Relaxed structures: P42/mnm NiF2(100) on P42/mnm ZnF2(100)

1 cell of NiF2(100) on 1 of ZnF2(100), with [001] along [001]; the film is strained by +2.4% and +1.4% in the plane and −1.8% along its normal. The learned potential PET-MAD placed the film on the substrate, for up to three pairs of terminations. DFT then relaxed up to 6 Å on each side of the interface, with the rest of the substrate held and the rest of the film rigid, and the same atoms of each slab alone.

The interface (32 F, 8 Ni and 8 Zn atoms), relaxed in r2SCAN+rVV10:
48
Lattice="3.132 0 0 0 4.683 0 0 0 50.4" pbc="T T F"
F 3.129 1.725 6.964
Zn 1.564 2.306 7.937
F 3.131 3.37 8.814
F 1.568 0.973 9.428
Zn 0.001 0.006 10.312
F 1.568 3.748 11.216
F 0 1.41 11.751
Zn 1.566 2.341 12.657
F 0 3.265 13.581
F 1.566 0.924 14.075
Zn 0 0 14.998
F 1.566 3.76 15.922
F 0 1.418 16.416
Zn 1.566 2.341 17.34
F 0 3.265 18.263
F 1.566 0.924 18.758
Zn 0 0 19.681
F 1.566 3.764 20.607
F 0 1.422 21.097
Zn 1.566 2.34 22.019
F 0 3.257 22.947
F 1.566 0.915 23.433
Zn 0 4.682 24.356
F 1.566 3.767 25.281
F 0 1.446 25.747
Ni 1.566 2.337 26.65
F 0 3.234 27.556
F 1.566 0.892 28.005
Ni 3.132 4.678 28.905
F 1.566 3.782 29.809
F 3.13 1.441 30.259
Ni 1.565 2.337 31.158
F 3.13 3.243 32.06
F 1.564 0.9 32.522
Ni 3.13 4.678 33.425
F 1.564 3.773 34.33
F 3.13 1.433 34.789
Ni 1.565 2.337 35.695
F 3.13 3.243 36.597
F 1.564 0.9 37.058
Ni 3.13 4.678 37.962
F 1.564 3.774 38.854
F 3.13 1.426 39.318
Ni 1.564 2.335 40.206
F 3.13 3.259 41.092
F 1.565 0.987 41.629
Ni 3.13 4.608 42.492
F 1.564 4.046 43.455

The strained slab of P42/mnm NiF2(100) alone (16 F and 8 Ni atoms), relaxed in r2SCAN+rVV10:
24
Lattice="3.132 0 0 0 4.683 0 0 0 32" pbc="T T F"
F 3.132 1.655 7.131
Ni 1.565 2.313 8.07
F 3.132 3.308 8.932
F 1.564 0.924 9.456
Ni 3.13 0.004 10.339
F 1.563 3.775 11.23
F 3.131 1.435 11.707
Ni 1.565 2.338 12.598
F 3.131 3.244 13.5
F 1.565 0.901 13.961
Ni 3.13 4.68 14.865
F 1.565 3.774 15.769
F 3.13 1.435 16.229
Ni 1.565 2.338 17.135
F 3.131 3.244 18.036
F 1.565 0.901 18.498
Ni 3.13 4.68 19.401
F 1.565 3.775 20.294
F 3.131 1.427 20.757
Ni 1.564 2.337 21.646
F 3.13 3.26 22.532
F 1.565 0.988 23.069
Ni 3.13 4.609 23.932
F 1.565 4.047 24.895
